Relaxed structures from a DFT study of SiI2CH2CHCH2 adsorbed on Ni/Si-terminated NiSi(111)

They can include metastable forms and reference structures, such as a clean host or a free molecule. Learned potentials proposed many of the starting structures, and made any amorphous part.

A slab (C3H5I2Ni42Si49), relaxed in rev-vdW-DF2 with the first 51 atoms held:
101
Lattice="12.2077 0 0 -3.6401 9.4845 0 0 0 25" pbc="T T F"
Si 10.925 0.632 6
Si 5.643 3.794 6
Si 0.36 6.955 6
Ni 10.224 2.833 6.214
Ni 4.942 5.995 6.214
Ni -0.341 9.156 6.214
Si 5.426 0.475 6.349
Si 0.144 3.637 6.349
Si 7.069 6.798 6.349
Si 1.746 1.488 6.425
Si 8.671 4.65 6.425
Si 3.389 7.811 6.425
Ni 3.874 2.291 6.56
Ni -1.409 5.453 6.56
Ni 5.516 8.614 6.56
Si 8.455 1.331 6.774
Si 3.172 4.492 6.774
Si -2.11 7.654 6.774
Ni 6.365 2.25 7.511
Ni 1.083 5.412 7.511
Ni 8.008 8.573 7.511
Ni -0.119 1.743 7.78
Ni 6.806 4.905 7.78
Ni 1.523 8.066 7.78
Si 9.998 2.662 8.517
Si 4.716 5.824 8.517
Si -0.567 8.985 8.517
Ni 2.372 1.702 8.731
Ni 9.297 4.863 8.731
Ni 4.015 8.025 8.731
Si 6.102 0.357 8.942
Si 4.499 2.505 8.866
Si 0.82 3.518 8.942
Si -0.783 5.667 8.866
Si 7.745 6.68 8.942
Si 6.142 8.828 8.866
Ni 8.229 1.16 9.077
Ni 2.947 4.321 9.077
Ni -2.336 7.483 9.077
Si 0.603 0.2 9.291
Si 7.528 3.361 9.291
Si 2.246 6.522 9.291
Ni 10.721 1.119 10.028
Ni 5.438 4.28 10.028
Ni 0.156 7.441 10.028
Ni 4.236 0.612 10.296
Ni -1.046 3.773 10.296
Ni 5.879 6.934 10.296
Si 2.147 1.531 11.033
Si 9.072 4.692 11.033
Si 3.789 7.854 11.033
Ni 6.721 0.566 11.261
Ni 1.441 3.738 11.252
Ni 8.348 6.886 11.272
Si 8.873 1.349 11.427
Si 5.187 2.391 11.418
Si 3.578 4.529 11.404
Si -1.711 7.653 11.396
Si -0.098 5.532 11.498
Si 6.814 8.702 11.474
Ni 0.387 0.006 11.597
Ni 7.328 3.164 11.578
Ni 2.052 6.34 11.58
Si -0.299 2.232 11.796
Si 6.607 5.38 11.767
Si 1.321 8.536 11.755
Ni 9.804 3.146 12.551
Ni 4.457 6.295 12.634
Ni -0.82 9.446 12.56
Ni 3.306 2.586 12.776
Ni -1.982 5.76 12.885
Ni 4.923 8.921 12.853
Si 6.536 0.227 13.617
Ni 5.784 2.461 13.633
Si 1.356 3.464 13.668
Ni 0.601 5.693 13.705
Si 8.155 6.583 13.678
Ni 7.359 8.822 13.7
Si 7.9 3.168 13.939
Si 4.261 4.293 13.922
Ni 6.444 4.962 13.933
Si 0.912 0.062 13.97
Si 9.542 1.222 14.024
Ni -0.47 1.884 13.996
Si -1.156 7.565 13.972
Ni 1.004 8.226 13.97
Si 2.741 6.72 14.14
Si 4.172 0.978 14.164
Si -0.99 4.104 14.219
Si 5.785 7.247 14.286
C 3.473 6.961 15.996
C 5.001 7.201 16.038
Si 0.927 8.155 16.159
H 3.244 5.979 16.448
H 5.225 8.177 16.501
H 5.517 6.437 16.641
H 3.147 9.042 16.554
C 2.714 8.05 16.784
I 3.627 1.079 16.874
I -0.459 6.583 17.536
H 2.787 7.894 17.873

A slab (C3H5I2Ni42Si49), relaxed in rev-vdW-DF2 with the first 51 atoms held:
101
Lattice="12.2077 0 0 -3.6401 9.4845 0 0 0 25" pbc="T T F"
Si 10.925 0.632 6
Si 5.643 3.794 6
Si 0.36 6.955 6
Ni 10.224 2.833 6.214
Ni 4.942 5.995 6.214
Ni -0.341 9.156 6.214
Si 5.426 0.475 6.349
Si 0.144 3.637 6.349
Si 7.069 6.798 6.349
Si 1.746 1.488 6.425
Si 8.671 4.65 6.425
Si 3.389 7.811 6.425
Ni 3.874 2.291 6.56
Ni -1.409 5.453 6.56
Ni 5.516 8.614 6.56
Si 8.455 1.331 6.774
Si 3.172 4.492 6.774
Si -2.11 7.654 6.774
Ni 6.365 2.25 7.511
Ni 1.083 5.412 7.511
Ni 8.008 8.573 7.511
Ni -0.119 1.743 7.78
Ni 6.806 4.905 7.78
Ni 1.523 8.066 7.78
Si 9.998 2.662 8.517
Si 4.716 5.824 8.517
Si -0.567 8.985 8.517
Ni 2.372 1.702 8.731
Ni 9.297 4.863 8.731
Ni 4.015 8.025 8.731
Si 6.102 0.357 8.942
Si 4.499 2.505 8.866
Si 0.82 3.518 8.942
Si -0.783 5.667 8.866
Si 7.745 6.68 8.942
Si 6.142 8.828 8.866
Ni 8.229 1.16 9.077
Ni 2.947 4.321 9.077
Ni -2.336 7.483 9.077
Si 0.603 0.2 9.291
Si 7.528 3.361 9.291
Si 2.246 6.522 9.291
Ni 10.721 1.119 10.028
Ni 5.438 4.28 10.028
Ni 0.156 7.441 10.028
Ni 4.236 0.612 10.296
Ni -1.046 3.773 10.296
Ni 5.879 6.934 10.296
Si 2.147 1.531 11.033
Si 9.072 4.692 11.033
Si 3.789 7.854 11.033
Ni 1.434 3.732 11.212
Ni 6.717 0.565 11.287
Ni 8.35 6.884 11.284
Si 8.86 1.333 11.437
Si 3.575 4.495 11.408
Si 6.808 8.704 11.397
Si 5.183 2.383 11.453
Ni 7.313 3.144 11.52
Si -0.109 5.547 11.452
Si -1.699 7.636 11.451
Ni 0.418 0.013 11.603
Ni 2.02 6.322 11.589
Si -0.328 2.23 11.78
Si 6.579 5.369 11.805
Si 1.337 8.54 11.783
Ni 4.48 6.288 12.537
Ni 9.742 3.103 12.573
Ni -0.794 9.426 12.594
Ni 3.316 2.564 12.807
Ni -1.96 5.678 12.85
Ni 5.012 8.975 12.905
Si 1.406 3.499 13.612
Ni 7.441 8.677 13.564
Si 6.62 0.199 13.717
Ni 5.819 2.47 13.671
Ni 0.464 5.558 13.72
Si 8.198 6.437 13.655
Ni 0.236 1.471 13.833
Si 7.85 3.482 13.755
Si 2.6 6.32 13.941
Si 9.978 1.21 13.993
Si 4.186 4.335 14.03
Ni 6.32 5.065 14.032
Ni 1.193 8.125 13.967
Si -2.636 8.893 14.042
Si -0.921 7.352 14.091
Si 4.262 0.888 14.167
Si -1.043 3.848 14.197
Si 5.817 7.257 14.236
C 9.777 1.916 15.797
Si 0.686 1.367 16.025
H 8.721 2.181 15.966
C 10.702 3.158 15.966
H 10.025 1.128 16.529
H 10.144 3.977 16.46
I 3.199 1.591 16.73
C -0.248 2.85 16.805
H 0.439 3.715 16.813
I 8.633 8.841 17.465
H -0.514 2.616 17.85

A slab (C3H5I2Ni42Si49), relaxed in rev-vdW-DF2 with the first 51 atoms held:
101
Lattice="12.2077 0 0 -3.6401 9.4845 0 0 0 25" pbc="T T F"
Si 10.925 0.632 6
Si 5.643 3.794 6
Si 0.36 6.955 6
Ni 10.224 2.833 6.214
Ni 4.942 5.995 6.214
Ni -0.341 9.156 6.214
Si 5.426 0.475 6.349
Si 0.144 3.637 6.349
Si 7.069 6.798 6.349
Si 1.746 1.488 6.425
Si 8.671 4.65 6.425
Si 3.389 7.811 6.425
Ni 3.874 2.291 6.56
Ni -1.409 5.453 6.56
Ni 5.516 8.614 6.56
Si 8.455 1.331 6.774
Si 3.172 4.492 6.774
Si -2.11 7.654 6.774
Ni 6.365 2.25 7.511
Ni 1.083 5.412 7.511
Ni 8.008 8.573 7.511
Ni -0.119 1.743 7.78
Ni 6.806 4.905 7.78
Ni 1.523 8.066 7.78
Si 9.998 2.662 8.517
Si 4.716 5.824 8.517
Si -0.567 8.985 8.517
Ni 2.372 1.702 8.731
Ni 9.297 4.863 8.731
Ni 4.015 8.025 8.731
Si 6.102 0.357 8.942
Si 4.499 2.505 8.866
Si 0.82 3.518 8.942
Si -0.783 5.667 8.866
Si 7.745 6.68 8.942
Si 6.142 8.828 8.866
Ni 8.229 1.16 9.077
Ni 2.947 4.321 9.077
Ni -2.336 7.483 9.077
Si 0.603 0.2 9.291
Si 7.528 3.361 9.291
Si 2.246 6.522 9.291
Ni 10.721 1.119 10.028
Ni 5.438 4.28 10.028
Ni 0.156 7.441 10.028
Ni 4.236 0.612 10.296
Ni -1.046 3.773 10.296
Ni 5.879 6.934 10.296
Si 2.147 1.531 11.033
Si 9.072 4.692 11.033
Si 3.789 7.854 11.033
Ni 8.367 6.898 11.219
Ni 6.719 0.568 11.261
Ni 1.438 3.732 11.268
Si 8.868 1.334 11.432
Si 3.59 4.505 11.418
Si -0.102 5.548 11.389
Si -1.72 7.693 11.395
Si 5.183 2.377 11.464
Si 6.835 8.689 11.522
Ni 0.402 0.023 11.587
Ni 7.312 3.17 11.584
Ni 2.05 6.324 11.556
Si -0.337 2.223 11.772
Si 6.637 5.395 11.786
Si 1.349 8.549 11.768
Ni 4.53 6.298 12.53
Ni 9.735 3.136 12.564
Ni -0.837 9.422 12.661
Ni 3.288 2.59 12.819
Ni -1.965 5.749 12.768
Ni 4.953 8.931 12.88
Si 1.264 3.348 13.636
Ni 0.532 5.597 13.574
Si 8.278 6.647 13.627
Si 6.54 0.305 13.675
Ni 5.71 2.506 13.699
Ni 7.481 8.889 13.759
Ni -0.597 1.925 13.948
Si 2.642 6.296 13.909
Si -0.953 7.409 13.928
Ni 1.236 8.135 13.939
Si 7.839 3.199 13.959
Si 4.261 4.374 14.003
Ni 6.456 5.037 13.974
Si 1.038 0.356 14.149
Si 9.469 1.225 14.07
Si -1.084 4.128 14.169
Si 5.926 7.252 14.221
Si 4.115 0.938 14.291
C 1.775 0.605 15.989
C 3.244 1.082 16.006
H 3.291 2.16 16.234
H 1.133 1.43 16.345
Si -1.234 7.357 16.255
H 3.835 0.567 16.781
I 9.823 5.197 16.887
H -3.239 8.629 16.852
C -2.162 8.872 16.889
I 1.006 7.235 17.39
H -1.901 9.082 17.941

A slab (C3H5I2Ni42Si49), relaxed in rev-vdW-DF2 with the first 51 atoms held:
101
Lattice="12.2077 0 0 -3.6401 9.4845 0 0 0 25" pbc="T T F"
Si 10.925 0.632 6
Si 5.643 3.794 6
Si 0.36 6.955 6
Ni 10.224 2.833 6.214
Ni 4.942 5.995 6.214
Ni -0.341 9.156 6.214
Si 5.426 0.475 6.349
Si 0.144 3.637 6.349
Si 7.069 6.798 6.349
Si 1.746 1.488 6.425
Si 8.671 4.65 6.425
Si 3.389 7.811 6.425
Ni 3.874 2.291 6.56
Ni -1.409 5.453 6.56
Ni 5.516 8.614 6.56
Si 8.455 1.331 6.774
Si 3.172 4.492 6.774
Si -2.11 7.654 6.774
Ni 6.365 2.25 7.511
Ni 1.083 5.412 7.511
Ni 8.008 8.573 7.511
Ni -0.119 1.743 7.78
Ni 6.806 4.905 7.78
Ni 1.523 8.066 7.78
Si 9.998 2.662 8.517
Si 4.716 5.824 8.517
Si -0.567 8.985 8.517
Ni 2.372 1.702 8.731
Ni 9.297 4.863 8.731
Ni 4.015 8.025 8.731
Si 6.102 0.357 8.942
Si 4.499 2.505 8.866
Si 0.82 3.518 8.942
Si -0.783 5.667 8.866
Si 7.745 6.68 8.942
Si 6.142 8.828 8.866
Ni 8.229 1.16 9.077
Ni 2.947 4.321 9.077
Ni -2.336 7.483 9.077
Si 0.603 0.2 9.291
Si 7.528 3.361 9.291
Si 2.246 6.522 9.291
Ni 10.721 1.119 10.028
Ni 5.438 4.28 10.028
Ni 0.156 7.441 10.028
Ni 4.236 0.612 10.296
Ni -1.046 3.773 10.296
Ni 5.879 6.934 10.296
Si 2.147 1.531 11.033
Si 9.072 4.692 11.033
Si 3.789 7.854 11.033
Ni 6.711 0.557 11.242
Ni 1.46 3.723 11.211
Ni 8.356 6.889 11.253
Si 8.858 1.338 11.399
Si 3.589 4.532 11.395
Si -1.712 7.678 11.4
Si 5.166 2.376 11.483
Si -0.096 5.529 11.465
Si 6.839 8.703 11.51
Ni 0.404 0.027 11.595
Ni 7.29 3.151 11.598
Ni 2.038 6.333 11.58
Si -0.312 2.234 11.766
Si 6.612 5.385 11.834
Si 1.317 8.541 11.754
Ni 9.778 3.131 12.491
Ni 4.501 6.327 12.606
Ni -0.846 9.453 12.609
Ni 3.279 2.6 12.829
Ni -1.986 5.731 12.808
Ni 4.939 8.973 12.845
Si 6.523 0.232 13.633
Si 1.251 3.44 13.592
Ni 0.444 5.668 13.694
Si 8.283 6.696 13.652
Ni 5.736 2.529 13.822
Ni 7.495 8.929 13.769
Ni -0.549 1.915 13.929
Si 7.915 3.271 13.88
Si 4.187 4.4 13.912
Si -1.08 7.494 13.937
Ni 1.132 8.159 13.924
Si 2.556 6.352 13.964
Si 9.477 1.282 14.058
Ni 6.448 5.114 14.085
Si 1.082 0.297 14.216
Si 4.105 0.918 14.224
Si 5.917 7.377 14.164
Si -1.115 4.082 14.252
C 1.885 0.675 15.98
C 3.411 0.917 16.033
Si 5.616 2.615 16.063
H 1.345 1.563 16.345
H 3.218 3.064 16.409
H 3.905 0.069 16.536
H -2.048 9.312 16.623
C 3.862 2.221 16.721
I 6.199 4.984 16.943
I 7.149 1.055 17.318
H 3.835 2.159 17.821

A slab (C3H5I2Ni42Si49), relaxed in rev-vdW-DF2 with the first 51 atoms held:
101
Lattice="12.2077 0 0 -3.6401 9.4845 0 0 0 25" pbc="T T F"
Si 10.925 0.632 6
Si 5.643 3.794 6
Si 0.36 6.955 6
Ni 10.224 2.833 6.214
Ni 4.942 5.995 6.214
Ni -0.341 9.156 6.214
Si 5.426 0.475 6.349
Si 0.144 3.637 6.349
Si 7.069 6.798 6.349
Si 1.746 1.488 6.425
Si 8.671 4.65 6.425
Si 3.389 7.811 6.425
Ni 3.874 2.291 6.56
Ni -1.409 5.453 6.56
Ni 5.516 8.614 6.56
Si 8.455 1.331 6.774
Si 3.172 4.492 6.774
Si -2.11 7.654 6.774
Ni 6.365 2.25 7.511
Ni 1.083 5.412 7.511
Ni 8.008 8.573 7.511
Ni -0.119 1.743 7.78
Ni 6.806 4.905 7.78
Ni 1.523 8.066 7.78
Si 9.998 2.662 8.517
Si 4.716 5.824 8.517
Si -0.567 8.985 8.517
Ni 2.372 1.702 8.731
Ni 9.297 4.863 8.731
Ni 4.015 8.025 8.731
Si 6.102 0.357 8.942
Si 4.499 2.505 8.866
Si 0.82 3.518 8.942
Si -0.783 5.667 8.866
Si 7.745 6.68 8.942
Si 6.142 8.828 8.866
Ni 8.229 1.16 9.077
Ni 2.947 4.321 9.077
Ni -2.336 7.483 9.077
Si 0.603 0.2 9.291
Si 7.528 3.361 9.291
Si 2.246 6.522 9.291
Ni 10.721 1.119 10.028
Ni 5.438 4.28 10.028
Ni 0.156 7.441 10.028
Ni 4.236 0.612 10.296
Ni -1.046 3.773 10.296
Ni 5.879 6.934 10.296
Si 2.147 1.531 11.033
Si 9.072 4.692 11.033
Si 3.789 7.854 11.033
Ni 6.711 0.566 11.247
Ni 8.363 6.895 11.248
Ni 1.447 3.729 11.252
Si 8.857 1.324 11.42
Si 3.592 4.515 11.426
Si -0.108 5.54 11.419
Si -1.721 7.697 11.373
Si 5.175 2.38 11.463
Si 6.829 8.693 11.523
Ni 0.396 0.03 11.599
Ni 7.308 3.168 11.588
Ni 2.038 6.322 11.551
Si -0.331 2.233 11.777
Si 6.62 5.391 11.793
Si 1.329 8.543 11.79
Ni 9.75 3.12 12.53
Ni 4.507 6.309 12.566
Ni -0.84 9.451 12.625
Ni 3.284 2.603 12.818
Ni -1.979 5.722 12.818
Ni 4.932 8.934 12.871
Si 6.51 0.277 13.639
Si 1.267 3.364 13.636
Ni 0.497 5.599 13.602
Ni 5.714 2.494 13.695
Si 8.253 6.649 13.659
Si -1.019 7.461 13.846
Ni 7.462 8.874 13.771
Ni -0.564 1.885 13.943
Si 2.605 6.319 13.9
Si 7.85 3.181 13.951
Si 4.255 4.365 14.019
Ni 6.455 5.035 13.987
Ni 1.131 8.154 14.031
Si 9.477 1.228 14.06
Si 1.041 0.276 14.195
Si -1.09 4.064 14.212
Si 5.884 7.267 14.24
Si 4.091 0.961 14.29
C 1.868 0.401 15.971
C 3.293 0.991 16.052
H 3.221 2.063 16.309
Si 1.173 8.115 16.269
H -1.791 8.855 16.369
H 1.168 0.988 16.589
I 3.588 7.676 17.026
C 4.221 0.277 17.054
H 5.125 0.885 17.231
I -0.133 6.251 17.392
H 3.736 0.105 18.029
